Relaxed surfaces of BaMg4Ga (Pmma)

Miller indices refer to the conventional cell with roughly a = 8.7 Å, b = 4.6 Å, c = 8.2 Å. A slab's termination, or an adsorbate's site, needn't be the most stable one. Unless it was free, the lattice is the bulk crystal's, which may come from another functional.

A (001) slab (4 Ba, 4 Ga and 16 Mg atoms), relaxed in r2SCAN:
24
Lattice="4.5697 0 0 0 8.6421 0 0 0 30.6468" pbc="T T F"
Ba 0 2.161 7.936
Mg 2.285 4.9 9.007
Mg 2.285 8.064 9.007
Ga 0 6.482 9.368
Mg 2.285 2.161 10.756
Mg 0 4.421 11.203
Mg 0 8.543 11.203
Mg 2.285 6.482 11.646
Ga 0 2.161 12.679
Mg 2.285 0.552 13.442
Mg 2.285 3.769 13.442
Ba 0 6.482 14.585
Ba 0 2.161 16.062
Mg 2.285 4.873 17.204
Mg 2.285 8.09 17.204
Ga 0 6.482 17.968
Mg 2.285 2.161 19.001
Mg 0 0.1 19.444
Mg 0 4.222 19.444
Mg 2.285 6.482 19.89
Ga 0 2.161 21.279
Mg 2.285 0.578 21.64
Mg 2.285 3.743 21.64
Ba 0 6.482 22.71

A (102) slab (12 Ba, 12 Ga and 48 Mg atoms), relaxed in r2SCAN:
72
Lattice="9.1393 0 0 0 19.1732 0 0 0 27.0216" pbc="T T F"
Mg 2.268 2.275 8.236
Mg 6.871 2.275 8.236
Mg 4.57 7.751 8.201
Mg 2.304 5.467 8.667
Mg 6.835 5.467 8.667
Ga 4.57 0.874 9.219
Ga 0 1.004 9.323
Mg 2.247 18.538 9.536
Mg 6.893 18.538 9.536
Ba 0 15.566 9.6
Ba 4.57 15.69 9.593
Ba 4.57 11.078 9.748
Mg 4.57 3.576 9.838
Mg 0 3.753 9.829
Ba 0 10.728 9.792
Ga 0 6.496 10.122
Ga 4.57 6.179 10.438
Mg 2.377 8.02 10.373
Mg 6.763 8.02 10.373
Mg 2.263 1.875 11.211
Mg 6.876 1.875 11.211
Mg 2.281 13.512 11.596
Mg 6.858 13.512 11.596
Mg 2.269 5.121 11.715
Mg 6.87 5.121 11.715
Mg 0 18.894 11.758
Mg 4.57 18.933 11.766
Mg 2.281 16.779 12.292
Mg 6.859 16.779 12.292
Ga 0 12.308 12.843
Mg 2.298 10.602 12.877
Mg 6.841 10.602 12.877
Ga 4.57 12.333 12.875
Ba 0 7.688 13.303
Ba 4.57 7.722 13.34
Mg 0 14.959 13.524
Mg 4.57 14.99 13.497
Ba 0 3.054 13.681
Ba 4.57 3.088 13.718
Mg 2.271 0.173 14.144
Mg 6.868 0.173 14.144
Ga 0 17.616 14.147
Ga 4.57 17.641 14.179
Mg 2.289 13.17 14.73
Mg 6.85 13.17 14.73
Mg 2.301 5.655 15.306
Mg 6.839 5.655 15.306
Mg 0 11.016 15.255
Mg 4.57 11.055 15.264
Mg 2.288 16.437 15.425
Mg 6.851 16.437 15.425
Mg 2.307 8.901 15.811
Mg 6.832 8.901 15.811
Mg 2.193 2.755 16.649
Mg 6.946 2.755 16.649
Ga 0 4.597 16.584
Ga 4.57 4.279 16.899
Ba 4.57 0.048 17.23
Mg 4.57 7.023 17.192
Mg 0 7.2 17.184
Ba 0 18.871 17.273
Ba 0 14.259 17.429
Ba 4.57 14.383 17.421
Mg 2.323 11.411 17.486
Mg 6.816 11.411 17.486
Ga 4.57 9.772 17.699
Ga 0 9.901 17.802
Mg 2.265 5.309 18.355
Mg 6.874 5.309 18.355
Mg 0 3.025 18.821
Mg 2.302 8.5 18.786
Mg 6.838 8.5 18.786

A (101) slab (8 Ba, 8 Ga and 32 Mg atoms), relaxed in r2SCAN:
48
Lattice="9.1393 0 0 0 11.9814 0 0 0 27.7715" pbc="T T F"
Mg 0 9.339 8.088
Ba 0 1.047 8.588
Ba 4.57 0.711 8.737
Mg 2.275 7.217 9.199
Mg 6.864 7.217 9.199
Mg 2.326 3.913 9.626
Mg 6.813 3.913 9.626
Mg 2.211 10.191 10.058
Mg 6.928 10.191 10.058
Ga 4.57 8.605 10.335
Ga 0 8.437 10.676
Mg 0 5.763 10.844
Mg 4.57 5.868 10.84
Ga 0 3.095 11.229
Ga 4.57 3.105 11.184
Mg 2.28 1.465 11.692
Mg 6.859 1.465 11.692
Mg 2.322 7.799 12.194
Mg 6.817 7.799 12.194
Mg 2.295 4.427 12.679
Mg 6.844 4.427 12.679
Ba 0 10.817 13.006
Ba 4.57 10.776 13.015
Mg 4.57 2.605 13.863
Mg 0 2.657 13.908
Ba 4.57 6.427 14.765
Ba 0 6.468 14.756
Mg 2.274 0.835 15.093
Mg 6.865 0.835 15.093
Mg 2.247 9.444 15.578
Mg 6.892 9.444 15.578
Mg 2.289 3.797 16.079
Mg 6.85 3.797 16.079
Ga 4.57 2.167 16.543
Ga 0 2.157 16.588
Mg 0 11.375 16.932
Mg 4.57 11.481 16.928
Ga 4.57 8.807 17.096
Ga 0 8.639 17.436
Mg 2.358 7.052 17.714
Mg 6.781 7.052 17.714
Mg 2.244 1.35 18.146
Mg 6.896 1.35 18.146
Mg 2.294 10.026 18.573
Mg 6.845 10.026 18.573
Ba 0 4.551 19.034
Ba 4.57 4.215 19.184
Mg 4.57 7.905 19.683

A (211) slab (8 Ba, 8 Ga and 32 Mg atoms), relaxed in r2SCAN:
48
Lattice="9.4736 0 0 4.4084 11.7805 0 0 0 26.6717" pbc="T T F"
Mg 10.294 3.632 8.104
Ga 8.767 1.42 8.23
Ba 3.001 6.777 8.439
Mg 12.801 10.525 8.781
Ba 2.337 0.316 8.949
Mg 6.1 0.78 8.926
Mg 7.232 3.55 8.938
Mg 9.512 9.348 8.947
Mg 8.672 6.356 9.015
Mg 6.418 8.451 9.235
Ga 5.9 5.748 9.821
Mg 4.142 3.439 9.854
Mg 8.354 1.061 10.99
Ga 10.915 10.572 11.016
Ba 10.138 4.175 11.552
Mg 10.493 7.814 11.617
Mg 8.121 9.888 11.755
Mg 5.069 0.949 11.855
Mg 7.323 6.774 11.896
Mg 6.465 3.745 12.009
Mg 4.101 5.785 12.045
Ba 4.443 9.417 12.1
Ga 3.589 3.059 12.728
Mg 1.875 0.742 12.803
Ga 8.745 7.8 13.944
Mg 10.459 10.117 13.869
Ba 7.891 1.441 14.572
Mg 8.233 5.074 14.627
Mg 5.87 7.114 14.663
Mg 5.011 4.084 14.775
Mg 7.266 9.909 14.817
Mg 4.214 0.97 14.916
Mg 1.842 3.045 15.055
Ba 11.67 6.683 15.119
Ga 1.42 0.287 15.656
Mg 3.98 9.797 15.682
Mg 8.192 7.42 16.818
Ga 6.435 5.11 16.851
Mg 5.917 2.407 17.436
Mg 2.823 1.511 17.725
Mg 3.662 4.502 17.657
Mg 5.102 7.309 17.734
Mg 6.235 10.078 17.745
Ba 9.997 10.543 17.722
Mg 9.007 0.333 17.891
Ba 9.333 4.081 18.233
Ga 3.567 9.438 18.442
Mg 11.514 7.227 18.568
